Relaxed point defects in PbZn7Mg24O32 (Pm-3m)

Each is one defect in a periodic cell, named by the atoms that it adds and removes. Nearby atoms may have rearranged, and its site needn't be the most stable one. Unless it was free, the lattice is the bulk crystal's, which may come from another functional.

Mg in place of one O atom (Mg49O63Pb2Zn14, charge -4), loosely relaxed in r2SCAN:
128
Lattice="8.5446 8.5446 0 8.5446 0 -8.5446 0 8.5446 -8.5446" pbc="T T T"
Mg 8.553 6.431 -14.952
Mg 6.477 8.547 -14.974
Mg 14.917 12.879 -14.996
Mg 12.824 14.913 -14.967
Mg 10.669 12.751 -14.891
O 14.948 14.97 -14.945
Mg 8.59 10.685 -14.761
Mg 12.934 10.707 -14.808
O 12.84 12.817 -14.843
Mg 10.727 8.452 -14.718
O 10.852 10.633 -14.673
O 8.611 8.421 -14.627
O 8.543 6.371 -12.82
O 6.354 8.538 -12.78
Mg 6.388 10.674 -12.78
O 12.818 10.708 -12.782
Zn 12.857 12.825 -12.761
O 14.961 12.817 -12.841
O 12.82 14.947 -12.791
Mg 14.959 14.922 -12.802
Mg 10.695 14.95 -12.782
Zn 12.824 17.081 -12.822
Zn 8.525 8.508 -12.749
O 10.758 8.519 -12.717
O 8.557 10.697 -12.721
Mg 10.732 10.683 -12.708
Zn 8.54 12.842 -12.685
O 10.707 12.83 -12.741
O 8.804 4.364 -10.968
O 14.794 10.59 -10.951
O 8.547 8.491 -10.844
Mg 8.562 6.331 -10.729
O 6.419 6.375 -10.684
O 10.726 6.423 -10.717
Mg 6.351 8.523 -10.712
Mg 10.761 8.509 -10.697
O 12.806 8.524 -10.72
O 4.239 8.563 -10.702
Mg 14.916 8.556 -10.704
O 6.428 10.672 -10.652
Mg 12.835 10.682 -10.701
Mg 8.544 10.777 -10.688
O 12.812 12.81 -10.672
O 8.553 12.867 -10.689
Mg 12.828 14.922 -10.677
O 10.685 15.002 -10.659
Mg 6.623 4.107 -10.551
O 10.677 10.676 -10.629
Mg 10.694 12.873 -10.649
O 7.895 2.757 -9.398
Mg 9.795 3.157 -9.396
Zn 12.315 4.161 -8.626
O 4.302 6.339 -8.553
O 8.434 6.432 -8.566
Zn 4.359 8.43 -8.565
O 14.736 8.529 -8.566
Pb 8.563 8.649 -8.555
Mg 10.747 10.771 -8.554
O 8.551 11.042 -8.551
O 6.368 12.877 -8.55
Pb 8.79 0.705 -8.546
Mg 6.329 2.137 -8.457
Zn 4.289 4.287 -8.55
Mg 10.673 6.274 -8.544
Mg 2.136 6.428 -8.509
Mg 6.369 6.356 -8.538
O 12.804 6.375 -8.538
Mg 14.935 6.439 -8.54
O 6.283 8.435 -8.541
O 10.886 8.482 -8.543
Zn 12.823 8.48 -8.535
O 4.479 10.525 -8.459
O 12.817 10.73 -8.545
Mg 6.396 10.836 -8.543
O 10.749 12.857 -8.546
Zn 8.495 12.964 -8.549
O 8.557 14.893 -8.521
O 6.303 4.357 -8.392
Zn 8.475 4.404 -8.114
O 2.51 8.305 -8.106
Mg 2.625 10.265 -8.033
Mg 2.162 4.316 -6.465
O 10.681 10.662 -6.482
O 4.276 4.26 -6.402
Mg 4.28 6.417 -6.391
O 6.409 6.398 -6.359
O 10.682 6.39 -6.374
Mg 6.366 8.502 -6.37
Mg 10.757 8.499 -6.385
O 12.821 8.531 -6.36
O 6.455 10.688 -6.431
Mg 12.833 10.656 -6.403
Mg 8.543 10.804 -6.445
O 8.546 12.868 -6.399
O 6.358 2.136 -6.329
Mg 6.358 4.264 -6.318
O 2.162 6.361 -6.346
Mg 8.542 6.355 -6.298
O 4.351 8.54 -6.261
O 8.556 8.461 -6.272
O 8.419 4.262 -6.09
O 2.223 4.305 -4.476
O 8.532 10.723 -4.466
Zn 8.522 8.484 -4.381
Mg 6.362 10.685 -4.359
Mg 10.701 10.699 -4.421
Zn 8.541 12.854 -4.37
O 4.288 2.126 -4.306
Zn 4.332 4.267 -4.35
Mg 2.142 6.425 -4.307
O 4.283 6.388 -4.264
O 6.358 8.512 -4.329
O 10.734 8.547 -4.316
O 6.387 4.266 -4.214
Mg 6.406 6.409 -4.242
O 8.563 6.365 -4.238
Zn 4.312 8.53 -4.232
Mg 2.323 4.41 -2.554
O 2.138 2.3 -2.474
O 8.427 8.525 -2.511
Mg 8.384 10.55 -2.545
O 4.342 4.291 -2.3
Mg 10.614 8.652 -2.206
Mg 4.224 2.166 -2.136
Mg 6.378 4.317 -2.099
Mg 4.308 6.405 -2.108
O 6.406 6.425 -2.129
Mg 8.542 6.513 -2.092

Mg in place of one O atom (Mg49O63Pb2Zn14, charge +3, atomic moments summing to 0.8 μB), relaxed in r2SCAN:
128
Lattice="8.5446 8.5446 0 8.5446 0 -8.5446 0 8.5446 -8.5446" pbc="T T T"
O 10.653 10.628 -15.012
O 12.798 12.809 -14.969
O 14.959 14.933 -14.963
Mg 12.832 14.953 -14.962
Mg 6.383 8.535 -14.918
Mg 12.878 10.774 -14.863
O 8.516 8.508 -14.789
Mg 10.496 8.284 -14.509
O 8.549 6.368 -12.823
O 6.359 8.534 -12.834
Zn 8.448 8.542 -12.785
Zn 12.827 8.533 -12.769
O 8.554 10.697 -12.827
Mg 10.681 10.683 -12.76
O 12.797 10.669 -12.828
O 10.689 12.799 -12.837
Zn 12.806 12.813 -12.823
O 14.92 12.803 -12.834
O 12.801 14.93 -12.837
Mg 14.931 14.922 -12.831
O 10.73 8.527 -12.68
O 8.509 8.535 -10.861
Mg 6.413 8.541 -10.788
Mg 12.803 14.871 -10.766
O 8.549 4.268 -10.726
O 6.388 6.402 -10.69
Mg 8.53 6.36 -10.731
O 10.686 6.418 -10.673
O 4.246 8.516 -10.719
Mg 10.767 8.54 -10.674
O 12.872 8.54 -10.689
O 6.384 10.663 -10.684
Mg 8.538 10.726 -10.725
O 10.681 10.666 -10.667
Mg 12.831 10.675 -10.684
O 14.958 10.674 -10.704
O 8.546 12.811 -10.722
Mg 10.677 12.773 -10.702
O 12.8 12.799 -10.708
Mg 14.93 12.806 -10.715
O 10.664 14.985 -10.651
Mg 10.491 2.583 -8.804
Mg 4.525 8.274 -8.816
Mg 6.384 2.174 -8.557
O 8.514 2.305 -8.584
O 6.357 4.258 -8.557
Zn 12.826 4.322 -8.558
O 10.732 4.412 -8.565
O 8.507 6.231 -8.556
O 4.246 6.372 -8.575
Mg 10.768 6.417 -8.551
O 12.872 6.404 -8.551
Pb 0.229 8.539 -8.556
O 4.15 10.602 -8.563
Mg 6.375 10.712 -8.558
O 12.864 10.689 -8.551
O 8.511 10.865 -8.554
O 6.341 12.792 -8.555
Zn 8.523 12.8 -8.561
O 10.719 12.765 -8.552
Zn 12.827 12.773 -8.555
Mg 10.72 14.73 -8.552
Mg 6.388 14.9 -8.555
Zn 8.445 4.307 -8.548
Mg 6.412 6.303 -8.55
O 6.321 8.54 -8.548
Pb 8.613 8.549 -8.542
O 10.959 8.544 -8.55
Zn 12.925 8.545 -8.548
O 15.014 8.545 -8.547
Mg 10.763 10.704 -8.548
O 8.547 14.797 -8.544
Zn 2.851 9.322 -7.771
O 4.148 8.528 -6.489
Mg 4.289 2.131 -6.415
O 6.428 2.132 -6.415
O 4.262 4.263 -6.411
Mg 6.384 4.264 -6.397
O 8.553 4.265 -6.393
Mg 10.681 4.332 -6.409
O 2.094 6.365 -6.414
Mg 4.259 6.36 -6.401
O 6.383 6.406 -6.427
Mg 8.537 6.366 -6.366
O 10.68 6.426 -6.426
Mg 6.374 8.533 -6.378
Mg 10.764 8.544 -6.387
O 12.864 8.54 -6.402
O 6.376 10.664 -6.428
Mg 8.534 10.715 -6.377
O 10.681 10.662 -6.429
Mg 6.396 12.808 -6.414
O 8.529 12.792 -6.387
Mg 10.679 12.766 -6.399
Mg 8.513 2.203 -6.344
Mg 8.491 14.827 -6.35
O 8.509 8.536 -6.227
O 4.262 2.134 -4.282
Mg 6.385 2.15 -4.282
O 2.147 4.261 -4.285
Zn 4.281 4.256 -4.29
O 6.388 4.265 -4.28
Zn 8.532 4.267 -4.281
O 4.254 6.401 -4.286
Mg 6.393 6.391 -4.286
O 8.545 6.369 -4.281
Mg 10.677 6.39 -4.318
O 6.34 8.535 -4.3
Zn 8.522 8.531 -4.291
O 10.721 8.539 -4.327
Zn 12.827 8.537 -4.318
Mg 6.395 10.677 -4.284
O 8.53 10.704 -4.299
Mg 10.678 10.692 -4.324
Zn 8.519 12.805 -4.286
Mg 2.146 6.323 -4.191
Mg 10.718 8.539 -2.362
O 8.546 8.546 -2.295
Mg 8.49 10.741 -2.264
O 2.094 2.132 -2.179
Mg 4.259 2.145 -2.185
Mg 6.393 4.261 -2.156
Mg 2.146 4.355 -2.222
Mg 8.532 6.331 -2.217
Mg 6.39 8.536 -2.193
O 4.255 4.259 -2.144
Mg 4.303 6.409 -2.137
O 6.426 6.402 -2.144

Mg in place of one O atom (Mg49O63Pb2Zn14, charge +1, atomic moments summing to 0.6 μB), loosely relaxed in r2SCAN:
128
Lattice="8.5446 8.5446 0 8.5446 0 -8.5446 0 8.5446 -8.5446" pbc="T T T"
O 10.665 10.647 -14.989
O 12.805 12.806 -14.956
Mg 12.822 14.94 -14.951
O 14.953 14.948 -14.959
Mg 6.347 8.536 -14.854
Mg 8.55 10.735 -14.901
Mg 10.689 12.834 -14.942
Mg 14.936 12.802 -14.942
O 8.511 8.533 -14.751
Mg 10.706 8.467 -14.686
O 8.536 6.36 -12.811
Zn 4.293 8.542 -12.825
O 6.359 8.54 -12.809
Zn 8.513 8.536 -12.806
O 10.735 8.532 -12.754
O 8.555 10.718 -12.822
Mg 10.689 10.693 -12.801
O 12.806 10.681 -12.83
Mg 14.935 10.694 -12.834
O 10.702 12.811 -12.825
Zn 12.815 12.811 -12.825
O 14.919 12.812 -12.824
Zn 17.074 12.813 -12.823
Mg 10.69 14.93 -12.844
O 12.807 14.942 -12.818
Mg 14.936 14.931 -12.812
O 8.53 8.542 -10.877
Mg 6.388 8.543 -10.751
O 8.536 4.28 -10.733
O 6.408 6.409 -10.683
Mg 8.537 6.354 -10.738
O 10.683 6.412 -10.679
O 4.291 8.547 -10.685
Mg 10.756 8.54 -10.72
O 12.842 8.541 -10.719
O 6.42 10.679 -10.688
Mg 8.548 10.731 -10.739
O 10.684 10.669 -10.679
Mg 12.822 10.685 -10.695
O 14.953 10.677 -10.688
O 8.555 12.813 -10.728
Mg 10.69 12.791 -10.706
O 12.807 12.818 -10.696
Mg 14.936 12.824 -10.705
Mg 8.552 14.893 -10.744
O 10.668 14.973 -10.663
Mg 12.803 14.953 -10.683
Mg 6.348 2.239 -8.554
O 8.508 2.34 -8.559
Mg 10.704 2.405 -8.624
O 6.36 4.284 -8.551
Zn 8.513 4.286 -8.555
O 10.734 4.337 -8.559
O 8.529 6.215 -8.551
Mg 10.756 6.371 -8.552
O 12.841 6.372 -8.55
Mg 4.473 8.537 -8.554
O 6.328 8.541 -8.55
Pb 8.602 8.541 -8.55
O 10.933 8.544 -8.552
Zn 12.851 8.542 -8.551
O 14.811 8.534 -8.552
O 4.288 10.674 -8.557
Mg 6.387 10.741 -8.552
O 12.843 10.708 -8.551
O 8.532 10.869 -8.552
Zn 4.292 12.815 -8.555
O 6.359 12.801 -8.55
Zn 4.293 4.266 -8.549
Mg 6.388 6.341 -8.549
O 4.29 6.406 -8.544
Zn 2.222 8.542 -8.548
Pb 16.954 8.546 -8.548
Mg 10.756 10.71 -8.548
O 10.736 12.746 -8.542
Zn 8.514 12.8 -8.547
O 8.517 14.747 -8.547
Mg 10.708 14.679 -8.483
Mg 6.347 14.847 -8.548
Mg 4.288 2.138 -6.408
O 6.421 2.125 -6.42
Mg 2.148 4.232 -6.366
O 4.283 4.26 -6.404
Mg 6.404 4.273 -6.397
O 8.555 4.27 -6.373
Mg 4.274 6.389 -6.399
O 6.42 6.403 -6.412
Mg 8.547 6.352 -6.361
O 10.683 6.413 -6.423
O 4.288 8.533 -6.417
Mg 6.388 8.539 -6.351
Mg 10.756 8.544 -6.381
O 12.842 8.54 -6.383
Mg 4.257 10.67 -6.42
O 6.408 10.672 -6.419
Mg 8.538 10.728 -6.364
O 10.684 10.67 -6.421
O 8.536 12.802 -6.371
O 2.131 6.321 -6.33
Mg 8.543 14.875 -6.339
O 8.532 8.541 -6.223
O 4.282 2.142 -4.285
Mg 2.148 2.18 -4.314
Mg 6.404 2.15 -4.274
O 2.159 4.268 -4.277
Zn 4.284 4.268 -4.28
O 6.398 4.268 -4.279
Zn 8.544 4.269 -4.278
O 4.283 6.394 -4.271
Mg 6.404 6.387 -4.282
O 8.555 6.364 -4.279
Zn 4.293 8.536 -4.276
O 6.36 8.541 -4.292
Zn 8.514 8.545 -4.293
O 10.735 8.549 -4.346
O 8.536 10.72 -4.29
Mg 2.148 6.355 -4.241
Mg 10.707 8.609 -2.412
O 8.514 8.545 -2.345
Mg 4.273 2.148 -2.157
O 2.13 2.216 -2.225
Mg 2.148 4.305 -2.191
O 4.283 4.276 -2.152
Mg 6.405 4.266 -2.16
Mg 6.347 8.543 -2.246
Mg 8.541 10.752 -2.217
Mg 4.288 6.399 -2.148
O 6.422 6.41 -2.136

Mg in place of one O atom (Mg49O63Pb2Zn14, charge -1, atomic moments summing to 0.6 μB), loosely relaxed in r2SCAN:
128
Lattice="8.5446 8.5446 0 8.5446 0 -8.5446 0 8.5446 -8.5446" pbc="T T T"
Mg 8.556 10.661 -14.977
Mg 14.958 12.845 -14.959
O 14.966 14.958 -14.969
Mg 8.519 6.434 -14.913
O 12.824 12.859 -14.949
O 10.7 10.813 -14.824
Mg 12.799 10.811 -14.824
O 8.492 8.535 -14.688
Mg 10.678 8.601 -14.677
O 12.867 14.903 -12.969
Zn 12.813 12.742 -12.895
Mg 14.993 14.969 -12.899
O 8.527 6.354 -12.801
Mg 10.669 6.382 -12.777
O 6.341 8.548 -12.824
Zn 8.477 8.568 -12.784
O 8.526 10.743 -12.793
Mg 10.655 10.726 -12.766
O 12.824 10.689 -12.778
Mg 14.958 10.677 -12.791
O 10.707 12.82 -12.817
O 14.923 12.817 -12.819
Zn 17.066 12.816 -12.819
Zn 12.83 8.534 -12.711
O 10.714 8.552 -12.723
Mg 12.981 14.558 -11.078
O 8.502 8.537 -10.859
O 4.219 8.571 -10.92
O 10.931 14.791 -10.849
Mg 8.52 2.177 -10.654
O 8.528 4.291 -10.738
Mg 10.668 4.313 -10.709
O 6.367 6.389 -10.704
Mg 8.51 6.353 -10.74
O 10.659 6.424 -10.668
Mg 10.71 8.542 -10.697
O 12.824 8.539 -10.67
Mg 6.245 8.55 -10.742
Mg 12.849 10.639 -10.671
O 6.378 10.683 -10.67
Mg 8.513 10.742 -10.731
O 10.658 10.659 -10.664
O 14.967 10.666 -10.678
O 12.867 12.668 -10.737
Mg 14.994 12.736 -10.667
O 8.558 12.833 -10.715
Mg 10.698 12.766 -10.701
Mg 8.592 14.993 -10.643
Mg 3.376 7.471 -9.617
O 8.485 2.411 -8.554
Zn 12.829 4.378 -8.557
O 8.5 6.235 -8.555
Mg 10.709 6.396 -8.55
O 12.823 6.42 -8.552
Pb 1.197 8.539 -8.56
Pb 8.393 8.537 -8.558
O 10.802 8.544 -8.55
O 6.346 12.831 -8.55
Mg 6.462 2.093 -8.533
Mg 10.674 2.418 -8.486
O 6.342 4.27 -8.544
Zn 8.473 4.312 -8.523
O 10.715 4.37 -8.541
O 4.222 6.168 -8.521
Mg 6.245 6.349 -8.541
Zn 12.881 8.548 -8.543
O 14.895 8.546 -8.544
O 5.982 8.563 -8.527
Mg 10.719 10.673 -8.544
O 12.829 10.669 -8.54
Mg 6.299 10.76 -8.545
O 8.5 10.847 -8.542
O 4.265 10.91 -8.523
O 10.706 12.67 -8.526
Zn 12.827 12.715 -8.536
Zn 8.448 12.772 -8.549
O 8.474 14.689 -8.486
Mg 10.502 14.549 -8.278
Zn 3.978 9.003 -8.08
Mg 6.462 0.013 -6.455
Mg 12.848 6.421 -6.453
Mg 4.304 2.133 -6.413
O 6.415 2.141 -6.404
O 4.265 4.244 -6.368
Mg 6.398 4.258 -6.401
Mg 10.654 4.327 -6.366
Mg 4.236 6.382 -6.374
O 6.378 6.42 -6.407
Mg 8.511 6.361 -6.35
O 10.657 6.429 -6.434
Mg 10.718 8.549 -6.42
O 12.828 8.552 -6.423
O 6.377 10.688 -6.403
Mg 8.511 10.735 -6.357
O 10.663 10.667 -6.426
O 8.536 12.801 -6.354
Mg 2.138 4.197 -6.325
O 8.526 4.3 -6.347
O 2.125 6.311 -6.296
Mg 6.3 8.545 -6.33
O 8.498 8.55 -6.247
O 4.269 8.569 -6.176
O 10.707 8.565 -4.425
Zn 12.826 8.556 -4.376
Mg 6.399 2.146 -4.288
Mg 2.137 2.221 -4.35
O 4.266 2.176 -4.302
O 2.148 4.282 -4.264
Zn 4.284 4.281 -4.265
O 6.391 4.284 -4.261
Zn 8.534 4.282 -4.265
O 8.558 6.375 -4.26
Mg 10.697 6.391 -4.328
O 6.349 8.541 -4.259
Zn 8.446 8.542 -4.32
O 8.537 10.737 -4.29
O 4.268 6.389 -4.241
Mg 6.402 6.406 -4.24
Mg 10.502 8.809 -2.548
O 8.477 8.599 -2.403
O 2.125 2.247 -2.237
Mg 4.235 2.173 -2.164
O 4.268 4.304 -2.154
Mg 6.402 4.306 -2.14
Mg 4.292 6.415 -2.13
O 6.426 6.419 -2.126
Mg 6.46 8.547 -2.087
Mg 6.458 6.459 0.001

Zn in place of one O atom (Mg48O63Pb2Zn15, charge +2), loosely relaxed in r2SCAN:
128
Lattice="8.5446 8.5446 0 8.5446 0 -8.5446 0 8.5446 -8.5446" pbc="T T T"
O 10.696 10.653 -14.98
O 14.97 14.959 -14.952
Mg 8.519 6.349 -14.861
Mg 6.4 8.548 -14.927
Mg 14.944 12.839 -14.94
O 12.804 12.855 -14.931
O 8.559 8.537 -14.782
Mg 12.805 10.835 -14.802
Mg 10.73 8.53 -14.749
O 12.802 14.931 -12.852
O 8.539 6.366 -12.811
Mg 10.683 6.387 -12.784
O 6.358 8.542 -12.83
Zn 8.513 8.546 -12.816
O 10.718 8.541 -12.765
O 8.549 10.72 -12.822
Mg 10.671 10.687 -12.775
O 12.805 10.707 -12.783
Mg 14.944 10.695 -12.798
O 10.689 12.826 -12.81
Zn 12.812 12.82 -12.816
O 14.928 12.817 -12.82
Zn 17.07 12.819 -12.817
Mg 14.954 14.95 -12.833
Zn 12.826 8.538 -12.729
O 8.512 8.541 -10.884
O 4.202 8.517 -10.835
Mg 12.883 14.811 -10.826
Mg 8.516 2.232 -10.744
O 8.54 4.281 -10.726
Mg 10.682 4.308 -10.703
O 6.381 6.402 -10.689
Mg 8.525 6.36 -10.732
O 10.674 6.42 -10.673
Mg 6.31 8.54 -10.734
Mg 10.728 8.539 -10.707
O 12.847 8.542 -10.679
O 6.386 10.677 -10.679
Mg 8.528 10.715 -10.742
O 10.671 10.656 -10.671
Mg 12.831 10.676 -10.679
O 14.969 10.684 -10.678
Mg 10.68 12.748 -10.694
O 8.555 12.818 -10.717
O 12.802 12.785 -10.709
Mg 14.954 12.803 -10.686
O 10.69 15.023 -10.618
Zn 3.147 7.805 -9.286
O 8.552 2.312 -8.551
Mg 10.727 2.342 -8.554
Zn 12.826 4.362 -8.553
O 8.509 6.207 -8.55
O 4.205 6.257 -8.575
Mg 10.73 6.383 -8.555
Pb 8.514 8.53 -8.565
O 14.975 8.539 -8.552
Mg 6.391 10.802 -8.562
O 4.273 10.869 -8.552
Zn 8.47 12.788 -8.553
Mg 6.399 2.169 -8.543
O 6.36 4.265 -8.549
Zn 8.513 4.275 -8.545
O 10.718 4.326 -8.549
Mg 6.309 6.358 -8.549
O 12.848 6.413 -8.55
Pb 0.278 8.55 -8.544
O 6.155 8.544 -8.547
O 10.881 8.544 -8.548
Zn 12.886 8.544 -8.55
Mg 10.731 10.67 -8.545
O 12.849 10.674 -8.55
O 8.498 10.861 -8.545
O 10.7 12.677 -8.541
Zn 12.827 12.745 -8.546
O 6.367 12.85 -8.547
O 8.535 14.764 -8.53
Mg 6.398 14.933 -8.545
Mg 10.551 14.551 -8.383
Zn 4.384 9.028 -8.061
Mg 4.293 2.131 -6.415
O 6.425 2.132 -6.413
Mg 8.539 2.197 -6.351
O 4.257 4.256 -6.396
Mg 6.395 4.266 -6.405
O 8.549 4.271 -6.37
Mg 10.671 4.313 -6.404
O 2.116 6.394 -6.4
Mg 4.264 6.37 -6.385
O 6.387 6.41 -6.412
Mg 8.528 6.351 -6.376
O 10.671 6.416 -6.438
Mg 12.832 6.414 -6.416
Mg 10.733 8.543 -6.421
O 12.85 8.542 -6.42
O 6.367 10.684 -6.409
Mg 8.524 10.724 -6.369
O 10.671 10.663 -6.424
Mg 10.686 12.738 -6.352
O 8.542 12.811 -6.373
Mg 6.391 8.529 -6.291
O 4.275 8.538 -6.221
O 8.497 8.546 -6.234
O 10.7 8.55 -4.414
O 4.256 2.146 -4.288
Mg 6.395 2.14 -4.281
O 2.143 4.27 -4.273
Zn 4.278 4.273 -4.272
O 6.392 4.268 -4.277
Zn 8.531 4.27 -4.276
O 4.264 6.388 -4.263
Mg 6.387 6.385 -4.267
O 8.556 6.374 -4.274
Mg 10.68 6.396 -4.345
Zn 8.468 8.539 -4.306
Zn 12.825 8.545 -4.349
O 8.543 10.719 -4.282
Mg 10.685 10.736 -4.349
O 6.368 8.544 -4.244
Mg 10.546 8.705 -2.539
O 8.529 8.558 -2.332
Mg 4.261 2.163 -2.175
O 4.262 4.282 -2.156
Mg 6.386 4.279 -2.161
Mg 8.524 6.344 -2.203
Mg 6.397 8.545 -2.162
O 2.111 2.143 -2.143
Mg 4.281 6.403 -2.143
O 6.424 6.407 -2.138

Zn in place of one O atom (Mg48O63Pb2Zn15, charge -2, atomic moments summing to 1.2 μB), loosely relaxed in r2SCAN:
128
Lattice="8.5446 8.5446 0 8.5446 0 -8.5446 0 8.5446 -8.5446" pbc="T T T"
Mg 12.831 14.943 -14.951
O 14.961 14.95 -14.957
Mg 8.563 10.72 -14.915
Mg 12.807 10.699 -14.937
O 10.689 10.761 -14.875
Mg 10.691 12.834 -14.927
O 12.826 12.838 -14.917
Mg 14.947 12.827 -14.946
O 8.545 8.542 -14.706
Mg 10.715 8.548 -14.74
O 6.398 8.541 -12.85
O 8.539 6.355 -12.811
Zn 8.522 8.537 -12.799
O 10.71 8.541 -12.764
Zn 12.847 8.539 -12.767
O 8.54 10.727 -12.814
Mg 10.693 10.71 -12.803
O 12.826 10.717 -12.798
Mg 14.947 10.689 -12.808
O 10.687 12.809 -12.828
Zn 12.826 12.822 -12.813
O 14.949 12.816 -12.819
Mg 10.693 14.909 -12.847
O 12.82 14.914 -12.847
Mg 14.939 14.943 -12.826
O 4.312 8.546 -10.904
O 8.522 8.543 -10.869
Mg 6.343 8.542 -10.776
O 12.806 8.541 -10.753
Mg 8.531 10.734 -10.751
O 10.678 14.854 -10.782
O 8.539 4.28 -10.739
Mg 8.526 6.344 -10.747
Mg 4.239 6.432 -10.66
O 6.409 6.408 -10.683
O 10.664 6.417 -10.675
Mg 10.733 8.541 -10.743
O 6.416 10.678 -10.688
O 10.667 10.663 -10.677
Mg 12.832 10.684 -10.693
O 14.96 10.678 -10.684
O 8.538 12.799 -10.739
Mg 10.694 12.789 -10.727
O 12.821 12.789 -10.721
Mg 14.94 12.809 -10.692
Mg 8.564 14.903 -10.731
O 8.54 2.383 -8.551
Zn 8.521 4.29 -8.554
O 10.704 4.328 -8.551
Zn 12.846 4.324 -8.553
O 8.517 6.22 -8.551
Mg 10.732 6.348 -8.552
O 12.803 6.338 -8.551
Pb 0.018 8.542 -8.553
Zn 2.376 8.513 -8.586
O 6.304 8.54 -8.555
Pb 8.567 8.533 -8.553
O 10.878 8.547 -8.551
Zn 12.76 8.537 -8.553
O 14.606 8.527 -8.556
Mg 10.735 10.725 -8.551
O 12.809 10.741 -8.551
Mg 14.936 10.683 -8.552
Mg 6.376 10.787 -8.551
O 10.702 12.739 -8.552
Zn 8.524 12.786 -8.554
Zn 12.844 12.758 -8.554
O 8.527 14.693 -8.551
Mg 10.714 2.354 -8.544
O 6.396 4.239 -8.55
O 4.314 6.188 -8.546
Mg 6.344 6.313 -8.55
O 4.341 10.889 -8.543
O 8.521 10.854 -8.55
O 6.4 12.843 -8.55
Mg 10.7 14.703 -8.545
Zn 4.455 8.641 -8.437
Mg 4.286 2.138 -6.408
O 6.416 2.126 -6.418
Mg 2.149 4.246 -6.378
O 4.279 4.243 -6.377
Mg 6.399 4.256 -6.407
O 8.539 4.276 -6.362
Mg 8.53 6.339 -6.357
Mg 0.021 6.363 -6.37
Mg 4.253 6.404 -6.425
O 6.416 6.403 -6.412
O 10.664 6.416 -6.43
Mg 10.733 8.542 -6.366
Mg 14.936 8.538 -6.408
O 6.42 10.682 -6.409
Mg 8.531 10.74 -6.351
O 10.665 10.665 -6.427
O 8.541 12.804 -6.363
O 2.141 6.317 -6.331
Mg 6.377 8.541 -6.3
O 12.807 8.541 -6.349
O 4.345 8.549 -6.202
O 8.516 8.544 -6.235
O 10.694 8.54 -4.354
Mg 6.398 2.139 -4.289
Mg 2.149 2.171 -4.302
O 4.279 2.17 -4.304
O 2.144 4.27 -4.28
Zn 4.281 4.268 -4.279
O 6.403 4.266 -4.28
Zn 8.537 4.267 -4.279
Mg 2.149 6.37 -4.261
O 4.278 6.369 -4.258
Mg 6.398 6.393 -4.267
O 8.537 6.352 -4.291
Zn 8.524 8.537 -4.304
Zn 12.844 8.538 -4.333
O 8.54 10.73 -4.287
Zn 8.538 12.815 -4.277
O 6.398 8.541 -4.245
O 8.525 8.541 -2.396
Mg 10.699 8.547 -2.391
Mg 0.021 2.178 -2.185
O 2.14 2.219 -2.233
Mg 2.149 4.287 -2.178
O 4.279 4.289 -2.18
Mg 6.398 4.278 -2.154
Mg 6.39 8.54 -2.151
Mg 4.252 2.12 -2.142
Mg 4.283 6.397 -2.149
O 6.412 6.403 -2.142
Mg 6.389 6.395 -0.005
